Relaxed structures from a DFT study of interstitial H at the coincidence interface of Si-terminated CoSi2(111) with Si-terminated 3C-SiC(111)

They can include metastable forms and reference structures, such as a clean host or a free molecule. Learned potentials proposed many of the starting structures, and made any amorphous part.

A periodic cell (Co32HSi64), relaxed in r2SCAN:
97
Lattice="10.6311 0 0 0 10.6311 0 0 0 10.6311" pbc="T T T"
Co 0.066 0.002 0.009
H 1.516 0.008 0.01
Co 5.253 0.004 0.01
Co 7.943 2.644 0.011
Co 2.606 2.678 0.009
Co 5.278 5.319 0.01
Co 10.575 5.319 0.011
Co 2.606 7.962 0.009
Co 7.944 7.993 0.01
Si 3.933 1.338 1.344
Si 6.599 1.326 1.333
Si 9.282 1.328 1.336
Si 1.277 4.006 1.345
Si 3.947 3.992 1.338
Si 6.602 3.985 1.335
Si 9.251 3.989 1.339
Si 1.278 6.633 1.34
Si 3.945 6.647 1.342
Si 9.25 6.649 1.344
Si 6.605 6.653 1.331
Si 3.934 9.3 1.34
Si 6.597 9.312 1.337
Si 9.283 9.31 1.331
Si 1.303 1.403 1.41
Si 1.301 9.235 1.414
Co 2.606 0.004 2.683
Co 7.942 0.003 2.651
Co 5.271 2.657 2.664
Co 10.573 2.679 2.686
Co 2.615 5.32 2.67
Co 7.917 5.319 2.666
Co 5.271 7.981 2.663
Co 10.572 7.96 2.686
Si 1.277 1.338 4.013
Si 3.946 1.331 3.998
Si 6.602 1.329 3.991
Si 9.251 1.332 3.996
Si 1.284 3.994 4.001
Si 3.943 3.991 3.997
Si 6.594 3.986 3.993
Si 9.242 4 4.006
Si 1.282 6.644 4.005
Si 3.945 6.648 3.993
Si 9.244 6.639 4.002
Si 6.592 6.652 3.997
Si 1.278 9.3 4.009
Si 3.945 9.308 4.003
Si 6.604 9.309 3.987
Si 9.25 9.306 4.001
Co 5.278 0.004 5.327
Co 10.576 0.004 5.325
Co 2.615 2.664 5.326
Co 7.918 2.659 5.326
Co 5.269 5.319 5.326
Co 10.58 5.319 5.326
Co 2.615 7.974 5.325
Co 7.917 7.979 5.325
Si 1.279 1.333 6.639
Si 9.244 3.995 6.646
Si 1.284 6.639 6.646
Si 9.242 6.644 6.649
Si 1.277 9.305 6.643
Si 3.947 9.301 6.648
Si 9.252 9.301 6.65
Si 3.945 1.337 6.653
Si 6.605 1.323 6.661
Si 9.251 1.337 6.655
Si 1.283 3.999 6.65
Si 3.945 3.986 6.655
Si 6.593 3.99 6.658
Si 6.594 6.648 6.654
Si 3.943 6.653 6.659
Si 6.604 9.315 6.665
Co 2.607 0.003 7.967
Co 7.945 0.004 8.001
Co 5.272 2.657 7.988
Co 10.573 2.679 7.966
Co 2.615 5.32 7.981
Co 7.917 5.319 7.986
Co 5.272 7.982 7.988
Co 10.573 7.959 7.966
Si 1.302 1.407 9.242
Si 1.303 9.231 9.237
Si 3.934 1.333 9.306
Si 6.598 1.33 9.318
Si 9.284 1.325 9.316
Si 1.278 4.003 9.307
Si 3.945 3.997 9.313
Si 6.605 3.979 9.317
Si 9.25 3.994 9.312
Si 1.277 6.636 9.311
Si 3.947 6.642 9.309
Si 9.252 6.644 9.307
Si 6.603 6.659 9.32
Si 3.933 9.305 9.31
Si 6.6 9.308 9.315
Si 9.282 9.312 9.32

A periodic cell (C52Co36HSi124), relaxed in r2SCAN with the first 53 atoms held:
213
Lattice="11.2757 0 0 -5.6379 9.765 0 0 0 22.6216" pbc="T T T"
Co 0.56 2.131 0.224
Co 3.724 2.077 0.18
Co 7.621 2.184 0.18
Co 5.58 5.506 0.18
Co -4.067 8.218 0.224
Co 3.518 9.182 0.224
Co -1.726 5.23 0.847
Co 1.977 5.653 0.847
Co -0.24 8.648 0.847
Si 2.005 0.775 1.145
Si 9.608 1.346 1.145
Si 5.312 7.645 1.145
Si 5.624 1.184 1.162
Si 0.259 4.25 1.183
Si 3.857 4.306 1.162
Si 7.444 4.276 1.162
Si -2.081 7.419 1.183
Si 1.834 7.861 1.183
Si 0.004 0 19.827
Si 6.062 1.487 19.945
Si 0.769 2.977 19.949
Si 3.901 3.776 19.945
Si 6.963 4.503 19.945
Si -3.438 7.615 19.949
Si 2.681 8.939 19.949
Si 2.999 0.852 20.002
Si 9.044 2.169 20.002
Si -1.332 5.279 19.962
Si 1.738 5.97 19.962
Si 4.882 6.745 20.002
Si -0.395 8.283 19.962
C -0.994 3.494 20.524
C 2.13 4.197 20.493
C -3.062 5.826 20.493
C 3.115 7.154 20.524
C -2.11 8.883 20.524
C 0.944 9.508 20.493
C 9.593 0.386 20.564
C 1.181 1.268 20.564
C 4.352 2.074 20.629
C 7.309 2.729 20.629
C 5.264 4.963 20.629
C 0.004 6.51 20.604
C 6.151 8.112 20.564
Si 5.642 3.255 22.177
Si 0.004 0 22.281
Si 2.08 3.745 22.298
Si -3.429 6.095 22.298
Si 1.361 9.69 22.298
Si -1.45 3.329 22.35
Si 3.486 6.842 22.35
Si -2.024 9.36 22.35
Si 0.004 6.51 22.529
Si 0.155 2.142 2.624
Si 3.75 2.143 2.606
Si 7.551 2.172 2.607
Si 5.625 5.449 2.607
Si -3.854 8.562 2.624
Si 3.711 8.824 2.626
Si 1.873 5.367 2.992
Si -1.921 5.461 2.993
Si 0.057 8.7 2.992
Co 1.935 0.972 3.404
Co 5.67 1.126 3.425
Co 9.473 1.186 3.404
Co 3.784 4.295 3.426
Co 7.47 4.343 3.426
Co 5.518 7.606 3.404
Co -0.035 4.302 3.455
Co -1.889 7.646 3.454
Co 1.933 7.579 3.454
Si 7.588 0.06 4.246
Si 1.901 3.166 4.247
Si 5.641 3.254 4.244
Si 7.434 6.538 4.246
Si 0.004 -0.001 4.263
Si 3.793 0.029 4.304
Si 9.358 3.266 4.304
Si 0.003 6.509 4.316
Si 3.772 6.469 4.303
Si 1.878 1.059 5.754
Si 5.63 1.082 5.753
Si 9.426 1.094 5.755
Si 0.014 4.335 5.774
Si 7.532 4.331 5.754
Si 3.766 4.355 5.753
Si -1.884 7.589 5.773
Si 1.882 7.607 5.773
Si 5.621 7.613 5.755
Co 7.508 0 6.527
Co 1.892 3.267 6.528
Co 5.643 3.255 6.514
Co -3.747 6.499 6.527
Co 0.005 0 6.595
Co -1.846 3.263 6.571
Co 0.004 6.51 6.574
Co 3.742 6.531 6.57
Co -1.882 9.736 6.571
Si 3.769 2.158 7.233
Si 7.532 2.179 7.233
Si 5.631 5.428 7.232
Si 0.039 2.169 7.366
Si -1.861 5.417 7.365
Si 1.885 5.44 7.365
Si -3.771 8.652 7.367
Si -0.007 8.672 7.365
Si 3.749 8.71 7.366
Si 7.43 0.009 8.807
Si -1.787 3.255 8.834
Si 1.934 3.333 8.808
Si 5.641 3.257 8.788
Si 7.561 6.428 8.807
Si 0.004 6.511 8.833
Si 3.719 6.589 8.834
Si -1.921 9.691 8.835
Si 0.005 0.001 8.888
Co 3.757 2.138 9.452
Co 7.551 2.184 9.452
Co 5.616 5.447 9.452
Co 0.177 2.202 9.723
Co -3.812 8.514 9.727
Co 3.65 8.815 9.723
Co -1.777 5.362 9.792
Co 1.89 5.543 9.793
Co -0.099 8.629 9.791
Si 2.021 0.961 10.238
Si 5.669 1.126 10.158
Si 9.439 1.267 10.238
Si 0.113 4.329 10.223
Si 3.784 4.297 10.158
Si 7.473 4.344 10.158
Si -1.937 7.508 10.222
Si 5.467 7.539 10.238
Si 1.84 7.697 10.222
H 0.004 0.004 11.219
Si -1.357 5.284 12.274
Si 1.746 5.946 12.274
Si -0.379 8.302 12.274
Si 0.778 2.969 12.389
Si -3.451 7.611 12.387
Si 2.683 8.952 12.389
Si 2.982 0.803 12.465
Si 6.06 1.49 12.458
Si 9.096 2.179 12.465
Si 3.903 3.776 12.458
Si 6.961 4.501 12.458
Si 4.847 6.785 12.465
Si 0.003 0.001 12.664
C 0.004 6.511 12.923
C -0.931 3.51 13.016
C 2.136 4.217 13.011
C -3.049 5.811 13.01
C 3.07 7.202 13.016
C -2.128 8.821 13.016
C 0.923 9.505 13.01
C 9.532 0.456 13.148
C 1.272 1.286 13.149
C 4.323 2.022 13.06
C 7.369 2.731 13.06
C 5.232 5.014 13.06
C 6.12 8.025 13.148
Si 0.004 6.511 14.846
Si -0.891 3.514 14.913
Si 2.153 4.255 14.919
Si -3.025 5.778 14.918
Si 3.046 7.234 14.913
Si -2.144 8.784 14.913
Si 0.883 9.5 14.919
Si 9.522 0.478 15.003
Si 1.296 1.284 15.004
Si 4.33 2.013 14.956
Si 7.373 2.741 14.956
Si 5.221 5.013 14.956
Si 6.107 8.005 15.003
C 0.42 4.765 15.517
C -1.716 7.023 15.517
C 1.307 7.744 15.517
C 4.782 0.257 15.552
C 7.793 0.986 15.582
C -0.462 1.766 15.564
C 2.6 2.527 15.582
C 5.642 3.256 15.562
C 8.668 4.011 15.552
C 3.475 5.499 15.552
C 6.531 6.254 15.582
C 4.345 8.48 15.564
C -3.873 9.286 15.564
Si -0.461 1.761 17.438
Si 5.642 3.256 17.448
Si 0.42 4.766 17.423
Si -1.716 7.022 17.422
Si 1.306 7.744 17.422
Si 4.349 8.482 17.438
Si -3.877 9.288 17.438
Si 4.762 0.256 17.454
Si 7.793 0.97 17.464
Si 2.586 2.535 17.464
Si 8.679 3.994 17.454
Si 3.484 5.517 17.454
Si 6.546 6.262 17.463
C 0.004 0 17.979
C 3.025 0.799 18.088
C 6.056 1.501 18.067
C 9.077 2.218 18.088
C 0.827 3.015 18.052
C 3.915 3.774 18.067
C 6.954 4.491 18.066
C -1.303 5.269 18.059
C 1.732 5.999 18.059
C 4.823 6.75 18.088
C -3.435 7.546 18.052
C -0.418 8.263 18.059
C 2.62 8.971 18.052

A periodic cell (C52Co36HSi124), relaxed in r2SCAN with the first 53 atoms held:
213
Lattice="11.2757 0 0 -5.6379 9.765 0 0 0 22.6216" pbc="T T T"
Co 0.56 2.131 0.224
Co 3.724 2.077 0.18
Co 7.621 2.184 0.18
Co 5.58 5.506 0.18
Co -4.067 8.218 0.224
Co 3.518 9.182 0.224
Co -1.726 5.23 0.847
Co 1.977 5.653 0.847
Co -0.24 8.648 0.847
Si 2.005 0.775 1.145
Si 9.608 1.346 1.145
Si 5.312 7.645 1.145
Si 5.624 1.184 1.162
Si 0.259 4.25 1.183
Si 3.857 4.306 1.162
Si 7.444 4.276 1.162
Si -2.081 7.419 1.183
Si 1.834 7.861 1.183
Si 0.004 0 19.827
Si 6.062 1.487 19.945
Si 0.769 2.977 19.949
Si 3.901 3.776 19.945
Si 6.963 4.503 19.945
Si -3.438 7.615 19.949
Si 2.681 8.939 19.949
Si 2.999 0.852 20.002
Si 9.044 2.169 20.002
Si -1.332 5.279 19.962
Si 1.738 5.97 19.962
Si 4.882 6.745 20.002
Si -0.395 8.283 19.962
C -0.994 3.494 20.524
C 2.13 4.197 20.493
C -3.062 5.826 20.493
C 3.115 7.154 20.524
C -2.11 8.883 20.524
C 0.944 9.508 20.493
C 9.593 0.386 20.564
C 1.181 1.268 20.564
C 4.352 2.074 20.629
C 7.309 2.729 20.629
C 5.264 4.963 20.629
C 0.004 6.51 20.604
C 6.151 8.112 20.564
Si 5.642 3.255 22.177
Si 0.004 0 22.281
Si 2.08 3.745 22.298
Si -3.429 6.095 22.298
Si 1.361 9.69 22.298
Si -1.45 3.329 22.35
Si 3.486 6.842 22.35
Si -2.024 9.36 22.35
Si 0.004 6.51 22.529
Si 0.157 2.139 2.622
Si 3.743 2.142 2.61
Si 7.55 2.174 2.612
Si 5.619 5.454 2.61
Si -3.862 8.561 2.622
Si 3.709 8.828 2.623
Si 1.861 5.368 2.992
Si -1.928 5.466 2.991
Si 0.052 8.698 2.993
Co 1.93 0.968 3.411
Co 5.666 1.122 3.429
Co 9.475 1.187 3.41
Co 3.769 4.301 3.427
Co 7.467 4.349 3.429
Co 5.513 7.61 3.41
Co -0.044 4.302 3.453
Co -1.894 7.649 3.457
Co 1.929 7.579 3.451
Si 7.589 0.058 4.237
Si 5.63 3.258 4.22
Si 0.003 -0.001 4.292
Si 3.784 0.028 4.317
Si 1.892 3.164 4.255
Si 9.352 3.268 4.304
Si -0.004 6.509 4.314
Si 3.768 6.473 4.314
Si 7.428 6.544 4.256
Si 1.866 1.051 5.763
Si 5.622 1.07 5.758
Si 9.434 1.087 5.762
Si 0.008 4.334 5.771
Si 7.526 4.349 5.751
Si 3.742 4.359 5.756
Si -1.891 7.592 5.775
Si 1.877 7.595 5.771
Si 5.612 7.624 5.764
Co 1.871 3.257 6.544
Co 5.624 3.263 6.475
Co -3.757 6.518 6.547
Co 1.88 9.745 6.519
Co -1.843 3.265 6.574
Co -0.002 6.507 6.569
Co 3.735 6.543 6.589
Co -1.896 9.729 6.592
Co -5.637 9.764 6.654
Si 7.513 2.175 7.141
Si 3.762 2.158 7.233
Si 5.621 5.428 7.227
Si 0.029 2.165 7.409
Si -1.873 5.426 7.359
Si 1.88 5.434 7.361
Si -3.779 8.659 7.419
Si -0.001 8.674 7.358
Si 3.746 8.713 7.412
Si 5.606 3.269 8.735
Si 7.456 0.035 8.808
Si -1.779 3.257 8.839
Si 1.924 3.307 8.824
Si 0 6.508 8.823
Si 7.538 6.469 8.816
Si 3.722 6.593 8.854
Si -1.921 9.696 8.859
Si 11.267 0.009 8.97
Co 7.527 2.212 9.364
Co 5.616 5.44 9.45
Co 3.763 2.136 9.458
Co -1.802 5.373 9.783
Co 1.886 5.519 9.774
Co -0.07 8.635 9.766
Co 0.178 2.186 9.851
Co -3.837 8.519 9.886
Co 3.651 8.849 9.878
Si 5.679 1.129 10.17
Si 3.787 4.289 10.163
Si 0.087 4.35 10.212
Si 7.466 4.366 10.163
Si -1.902 7.522 10.202
Si 1.836 7.66 10.197
Si 2.033 0.978 10.286
Si 9.379 1.307 10.305
Si 5.458 7.521 10.289
H 7.299 2.771 10.732
Si 0.769 2.957 12.344
Si -1.359 5.287 12.276
Si 1.742 5.941 12.272
Si -3.458 7.63 12.341
Si -0.37 8.295 12.273
Si 2.711 8.954 12.34
Si 3.008 0.804 12.466
Si 6.047 1.48 12.467
Si 9.108 2.188 12.488
Si 3.905 3.769 12.46
Si 6.961 4.517 12.468
Si 4.832 6.76 12.467
Si -5.63 9.755 12.649
C 0.004 6.507 12.924
C -0.921 3.515 13.022
C 2.129 4.204 12.996
C -3.05 5.83 13.004
C 3.064 7.201 13.01
C -2.123 8.817 13.009
C 0.942 9.496 12.998
C 9.563 0.456 13.132
C 1.27 1.26 13.112
C 4.325 2.024 13.08
C 7.368 2.732 13.065
C 5.229 5.006 13.073
C 6.103 8.029 13.119
Si 0.006 6.509 14.847
Si -0.885 3.519 14.912
Si 2.148 4.249 14.908
Si -3.022 5.786 14.911
Si 3.042 7.231 14.908
Si -2.138 8.78 14.907
Si 0.893 9.494 14.908
Si 9.542 0.475 15.002
Si 1.292 1.267 14.993
Si 4.333 2.012 14.962
Si 7.375 2.743 14.954
Si 5.219 5.008 14.96
Si 6.097 8.012 14.997
C 4.788 0.254 15.547
C 8.67 4.015 15.547
C 0.423 4.766 15.519
C 3.472 5.495 15.547
C -1.713 7.023 15.517
C 1.309 7.742 15.517
C 7.804 0.984 15.569
C -0.454 1.766 15.56
C 2.595 2.519 15.57
C 5.644 3.254 15.568
C 6.529 6.258 15.571
C 4.343 8.478 15.562
C -3.873 9.279 15.555
Si -0.458 1.761 17.438
Si 0.422 4.766 17.424
Si -1.714 7.022 17.422
Si 1.307 7.743 17.422
Si 4.349 8.48 17.439
Si -3.876 9.285 17.435
Si 4.766 0.254 17.451
Si 7.798 0.968 17.458
Si 2.583 2.531 17.459
Si 5.643 3.255 17.45
Si 8.68 3.996 17.451
Si 3.482 5.514 17.451
Si 6.545 6.264 17.46
C -3.435 7.545 18.049
C 2.621 8.971 18.05
C -5.633 9.764 17.977
C 3.026 0.797 18.083
C 6.06 1.499 18.063
C 9.079 2.218 18.083
C 0.828 3.014 18.051
C 3.913 3.771 18.062
C 6.955 4.493 18.064
C -1.302 5.269 18.058
C 1.733 5.999 18.059
C 4.822 6.748 18.085
C -0.416 8.262 18.059

A periodic cell (C52Co36HSi124), relaxed in r2SCAN with the first 53 atoms held:
213
Lattice="11.2757 0 0 -5.6379 9.765 0 0 0 22.6216" pbc="T T T"
Co 0.56 2.131 0.224
Co 3.724 2.077 0.18
Co 7.621 2.184 0.18
Co 5.58 5.506 0.18
Co -4.067 8.218 0.224
Co 3.518 9.182 0.224
Co -1.726 5.23 0.847
Co 1.977 5.653 0.847
Co -0.24 8.648 0.847
Si 2.005 0.775 1.145
Si 9.608 1.346 1.145
Si 5.312 7.645 1.145
Si 5.624 1.184 1.162
Si 0.259 4.25 1.183
Si 3.857 4.306 1.162
Si 7.444 4.276 1.162
Si -2.081 7.419 1.183
Si 1.834 7.861 1.183
Si 0.004 0 19.827
Si 6.062 1.487 19.945
Si 0.769 2.977 19.949
Si 3.901 3.776 19.945
Si 6.963 4.503 19.945
Si -3.438 7.615 19.949
Si 2.681 8.939 19.949
Si 2.999 0.852 20.002
Si 9.044 2.169 20.002
Si -1.332 5.279 19.962
Si 1.738 5.97 19.962
Si 4.882 6.745 20.002
Si -0.395 8.283 19.962
C -0.994 3.494 20.524
C 2.13 4.197 20.493
C -3.062 5.826 20.493
C 3.115 7.154 20.524
C -2.11 8.883 20.524
C 0.944 9.508 20.493
C 9.593 0.386 20.564
C 1.181 1.268 20.564
C 4.352 2.074 20.629
C 7.309 2.729 20.629
C 5.264 4.963 20.629
C 0.004 6.51 20.604
C 6.151 8.112 20.564
Si 5.642 3.255 22.177
Si 0.004 0 22.281
Si 2.08 3.745 22.298
Si -3.429 6.095 22.298
Si 1.361 9.69 22.298
Si -1.45 3.329 22.35
Si 3.486 6.842 22.35
Si -2.024 9.36 22.35
Si 0.004 6.51 22.529
Si 0.159 2.135 2.622
Si 3.748 2.134 2.609
Si 7.553 2.165 2.61
Si 5.623 5.447 2.612
Si -3.859 8.558 2.621
Si 3.71 8.825 2.624
Si 1.87 5.356 2.991
Si -1.92 5.455 2.993
Si 0.06 8.684 2.992
Co 1.933 0.963 3.41
Co 5.67 1.106 3.425
Co 9.476 1.181 3.411
Co 3.779 4.287 3.428
Co 7.473 4.339 3.431
Co 5.514 7.607 3.41
Co -0.036 4.294 3.458
Co -1.889 7.641 3.453
Co 1.936 7.569 3.451
Si 5.642 3.238 4.219
Si 7.433 6.537 4.238
Si 3.789 0.02 4.315
Si 7.593 0.05 4.254
Si 1.897 3.155 4.257
Si 9.361 3.257 4.317
Si 0.004 6.5 4.313
Si 3.772 6.461 4.303
Si -5.635 9.762 4.293
Si 1.87 1.043 5.763
Si 5.635 1.056 5.755
Si 9.436 1.086 5.764
Si 0.012 4.326 5.777
Si 3.75 4.339 5.751
Si 7.543 4.328 5.759
Si -1.875 7.589 5.77
Si 1.884 7.6 5.77
Si 5.62 7.621 5.762
Co 1.877 3.246 6.547
Co 5.643 3.232 6.474
Co -3.737 6.515 6.52
Co 1.887 9.751 6.543
Co -1.836 3.253 6.592
Co 0.008 6.505 6.568
Co 3.736 6.53 6.575
Co -1.891 9.723 6.59
Co -5.632 9.76 6.654
Si 5.642 5.41 7.141
Si 3.771 2.147 7.227
Si 7.532 2.171 7.232
Si 0.034 2.157 7.419
Si -1.868 5.42 7.358
Si 1.88 5.424 7.359
Si -3.775 8.645 7.413
Si -0.001 8.669 7.362
Si 3.755 8.702 7.409
Si 5.645 3.22 8.735
Si 7.454 0.011 8.824
Si 1.907 3.292 8.817
Si 7.521 6.438 8.808
Si 0.005 6.508 8.823
Si 3.708 6.594 8.84
Si -1.795 3.25 8.859
Si -1.929 9.69 8.855
Si 5.638 9.75 8.97
Co 5.598 5.412 9.363
Co 3.76 2.141 9.45
Co 7.547 2.188 9.457
Co -1.802 5.383 9.766
Co 1.889 5.515 9.783
Co -0.08 8.636 9.774
Co 0.182 2.178 9.883
Co -3.848 8.499 9.882
Co 3.659 8.823 9.852
Si 5.671 1.131 10.162
Si 3.766 4.279 10.163
Si 0.079 4.352 10.203
Si 7.46 4.351 10.169
Si -1.909 7.522 10.197
Si 1.83 7.661 10.211
Si 2.037 0.962 10.29
Si 9.415 1.268 10.285
Si 5.457 7.466 10.306
H 5.227 4.942 10.734
Si 0.765 2.953 12.341
Si -1.356 5.295 12.273
Si 1.744 5.942 12.276
Si -3.467 7.633 12.34
Si -0.373 8.3 12.272
Si 2.699 8.95 12.344
Si 3.011 0.802 12.467
Si 6.065 1.494 12.46
Si 9.081 2.2 12.465
Si 3.889 3.767 12.468
Si 6.975 4.494 12.467
Si 4.832 6.791 12.489
Si 0.012 0.009 12.649
C 0.006 6.512 12.925
C -0.931 3.515 13.009
C 2.12 4.206 13.004
C -3.052 5.83 12.998
C 3.059 7.207 13.022
C -2.125 8.816 13.01
C 0.938 9.504 12.996
C 9.556 0.467 13.111
C 1.277 1.268 13.119
C 4.331 2.023 13.073
C 7.366 2.731 13.079
C 5.23 5.012 13.065
C 6.105 8.05 13.133
Si 0.004 6.513 14.847
Si -0.891 3.521 14.907
Si 2.144 4.252 14.912
Si -3.025 5.788 14.908
Si 3.038 7.237 14.912
Si -2.14 8.781 14.908
Si 0.89 9.498 14.908
Si 9.539 0.482 14.993
Si 1.294 1.272 14.997
Si 4.335 2.014 14.96
Si 7.372 2.744 14.962
Si 5.218 5.012 14.954
Si 6.099 8.023 15.003
C 4.787 0.256 15.547
C 8.668 4.017 15.547
C 0.417 4.767 15.517
C 3.47 5.498 15.547
C -1.715 7.025 15.517
C 1.305 7.746 15.519
C 7.803 0.985 15.57
C -0.456 1.769 15.556
C 2.597 2.522 15.571
C 5.642 3.258 15.568
C 6.528 6.264 15.569
C 4.341 8.486 15.56
C -3.87 9.285 15.563
Si -0.46 1.763 17.435
Si 0.419 4.767 17.423
Si -1.716 7.023 17.422
Si 1.305 7.745 17.423
Si 4.347 8.485 17.437
Si -3.875 9.288 17.439
Si 4.765 0.255 17.451
Si 7.798 0.969 17.459
Si 2.584 2.533 17.46
Si 5.642 3.257 17.45
Si 8.679 3.998 17.451
Si 3.481 5.516 17.451
Si 6.544 6.267 17.458
C 0.004 0.002 17.977
C 0.827 3.015 18.049
C -3.436 7.547 18.05
C 3.027 0.799 18.085
C 6.059 1.501 18.062
C 9.079 2.22 18.083
C 3.913 3.774 18.064
C 6.954 4.495 18.063
C -1.303 5.271 18.058
C 1.731 6 18.058
C 4.821 6.751 18.083
C -0.418 8.264 18.059
C 2.62 8.972 18.051

A periodic cell (C52Co36HSi124), relaxed in r2SCAN with the first 53 atoms held:
213
Lattice="11.2757 0 0 -5.6379 9.765 0 0 0 22.6216" pbc="T T T"
Co 0.56 2.131 0.224
Co 3.724 2.077 0.18
Co 7.621 2.184 0.18
Co 5.58 5.506 0.18
Co -4.067 8.218 0.224
Co 3.518 9.182 0.224
Co -1.726 5.23 0.847
Co 1.977 5.653 0.847
Co -0.24 8.648 0.847
Si 2.005 0.775 1.145
Si 9.608 1.346 1.145
Si 5.312 7.645 1.145
Si 5.624 1.184 1.162
Si 0.259 4.25 1.183
Si 3.857 4.306 1.162
Si 7.444 4.276 1.162
Si -2.081 7.419 1.183
Si 1.834 7.861 1.183
Si 0.004 0 19.827
Si 6.062 1.487 19.945
Si 0.769 2.977 19.949
Si 3.901 3.776 19.945
Si 6.963 4.503 19.945
Si -3.438 7.615 19.949
Si 2.681 8.939 19.949
Si 2.999 0.852 20.002
Si 9.044 2.169 20.002
Si -1.332 5.279 19.962
Si 1.738 5.97 19.962
Si 4.882 6.745 20.002
Si -0.395 8.283 19.962
C -0.994 3.494 20.524
C 2.13 4.197 20.493
C -3.062 5.826 20.493
C 3.115 7.154 20.524
C -2.11 8.883 20.524
C 0.944 9.508 20.493
C 9.593 0.386 20.564
C 1.181 1.268 20.564
C 4.352 2.074 20.629
C 7.309 2.729 20.629
C 5.264 4.963 20.629
C 0.004 6.51 20.604
C 6.151 8.112 20.564
Si 5.642 3.255 22.177
Si 0.004 0 22.281
Si 2.08 3.745 22.298
Si -3.429 6.095 22.298
Si 1.361 9.69 22.298
Si -1.45 3.329 22.35
Si 3.486 6.842 22.35
Si -2.024 9.36 22.35
Si 0.004 6.51 22.529
Si 0.166 2.14 2.623
Si 3.756 2.141 2.61
Si 7.56 2.171 2.61
Si 5.632 5.451 2.611
Si -3.849 8.563 2.626
Si 3.719 8.828 2.624
Si 1.888 5.362 2.993
Si -1.907 5.46 2.995
Si 0.071 8.697 2.993
Co 1.942 0.972 3.413
Co 5.68 1.12 3.432
Co 9.485 1.186 3.41
Co 3.795 4.292 3.435
Co 7.486 4.345 3.432
Co 5.527 7.61 3.41
Co -0.021 4.301 3.459
Co -1.876 7.645 3.455
Co 1.945 7.576 3.453
Si 5.658 3.251 4.24
Si 0.014 0 4.293
Si 3.8 0.026 4.313
Si 7.604 0.058 4.254
Si 1.912 3.164 4.262
Si 9.376 3.263 4.315
Si 0.018 6.507 4.317
Si 3.785 6.471 4.312
Si 7.446 6.541 4.252
Si 1.887 1.053 5.763
Si 5.652 1.069 5.76
Si 9.455 1.095 5.761
Si 0.03 4.331 5.774
Si 7.555 4.337 5.762
Si 3.779 4.35 5.758
Si -1.867 7.587 5.774
Si 1.902 7.609 5.77
Si 5.633 7.624 5.76
Co 5.665 3.249 6.504
Co -3.734 6.514 6.542
Co 1.906 9.76 6.542
Co -1.817 3.262 6.59
Co 1.9 3.263 6.56
Co 0.029 6.506 6.579
Co 3.756 6.539 6.586
Co -1.875 9.726 6.585
Co 0.025 0.002 6.655
Si 3.794 2.152 7.216
Si 7.559 2.178 7.236
Si 5.65 5.421 7.21
Si 0.056 2.165 7.41
Si -1.851 5.423 7.358
Si 1.906 5.437 7.359
Si -3.757 8.651 7.41
Si 0.019 8.678 7.353
Si 3.776 8.713 7.402
Si 7.483 0.016 8.816
Si 5.7 3.221 8.762
Si 1.95 3.307 8.834
Si -3.711 6.446 8.824
Si 0.031 6.51 8.831
Si 3.755 6.597 8.832
Si -1.911 9.683 8.848
Si -1.763 3.252 8.853
Si 0.035 -0.001 8.964
Co 3.78 2.12 9.427
Co 5.631 5.42 9.42
Co 7.597 2.175 9.465
Co -1.77 5.38 9.777
Co -0.067 8.64 9.76
Co 0.213 2.196 9.874
Co 1.927 5.554 9.863
Co -3.82 8.504 9.89
Co 3.702 8.828 9.868
Si 3.881 4.226 10.136
Si 5.695 1.13 10.152
Si 7.489 4.342 10.15
Si 0.103 4.356 10.207
Si -1.887 7.521 10.202
Si 1.845 7.724 10.201
Si 2.057 0.967 10.282
Si 9.466 1.272 10.282
Si 5.49 7.487 10.29
H 2.933 5.416 10.973
Si 0.759 2.948 12.336
Si -1.371 5.289 12.264
Si 1.71 5.952 12.341
Si -3.474 7.634 12.328
Si -0.386 8.304 12.272
Si 6.951 4.506 12.446
Si 2.686 8.946 12.351
Si 3.001 0.799 12.463
Si 6.057 1.491 12.452
Si 9.073 2.203 12.457
Si 3.908 3.759 12.464
Si 4.825 6.764 12.472
Si 5.628 9.761 12.617
C -0.017 6.515 12.934
C -0.937 3.514 13.005
C 2.122 4.202 12.999
C -3.065 5.828 12.988
C 3.051 7.201 13.023
C -2.135 8.815 13.009
C 0.927 9.502 12.996
C 9.54 0.466 13.108
C 1.26 1.257 13.107
C 4.325 2.016 13.072
C 7.355 2.738 13.063
C 5.223 5.006 13.068
C 6.089 8.038 13.116
Si -0.897 3.518 14.902
Si 2.143 4.244 14.911
Si -3.034 5.785 14.901
Si -0.007 6.511 14.857
Si 3.035 7.234 14.917
Si -2.148 8.779 14.905
Si 0.882 9.497 14.909
Si 9.53 0.482 14.988
Si 1.283 1.265 14.986
Si 4.33 2.009 14.958
Si 7.366 2.746 14.952
Si 5.214 5.009 14.957
Si 6.089 8.017 14.991
C 4.78 0.253 15.547
C 8.662 4.016 15.541
C 0.414 4.764 15.514
C 3.465 5.494 15.547
C -1.725 7.022 15.516
C 1.3 7.743 15.518
C 7.795 0.986 15.565
C -0.462 1.767 15.552
C 2.59 2.515 15.566
C 5.636 3.254 15.566
C 6.521 6.261 15.566
C 4.335 8.485 15.556
C -3.88 9.28 15.554
Si -0.463 1.762 17.433
Si 5.639 3.255 17.449
Si 8.675 3.997 17.448
Si 0.417 4.764 17.422
Si -1.721 7.021 17.423
Si 1.302 7.744 17.424
Si 4.345 8.484 17.436
Si -3.881 9.286 17.434
Si 4.761 0.254 17.451
Si 7.794 0.969 17.457
Si 2.58 2.53 17.457
Si 3.478 5.514 17.452
Si 6.541 6.266 17.457
C 0.001 0.001 17.975
C 0.824 3.013 18.047
C -3.439 7.546 18.048
C 2.617 8.972 18.048
C 3.022 0.796 18.082
C 6.056 1.499 18.062
C 9.076 2.219 18.081
C 3.91 3.771 18.062
C 6.951 4.494 18.061
C -1.306 5.269 18.056
C 1.729 5.999 18.057
C 4.818 6.75 18.082
C -0.421 8.262 18.058
